Relaxed crystal structures

K3Sb (P63/mmc), relaxed in r2SCAN:
{"group": "P6_3/mmc", "cell": {"a": 6.072, "c": 10.764}, "sites": [["K", "2b", 0, 0, 0.25], ["K", "4f", "1/3", "2/3", 0.5827], ["Sb", "2c", "1/3", "2/3", 0.25]]}

SbO2 (Pna21), relaxed in r2SCAN:
{"group": "Pna2_1", "cell": {"a": 5.458, "b": 4.839, "c": 11.852}, "sites": [["Sb", "4a", 0.0228, 0.0378, 0], ["Sb", "4a", 0.1303, 0.5011, 0.2485], ["O", "4a", 0.0772, 0.8011, 0.8051], ["O", "4a", 0.1502, 0.6658, 0.4064], ["O", "4a", 0.1537, 0.2976, 0.6925], ["O", "4a", 0.1811, 0.34, 0.0942]]}
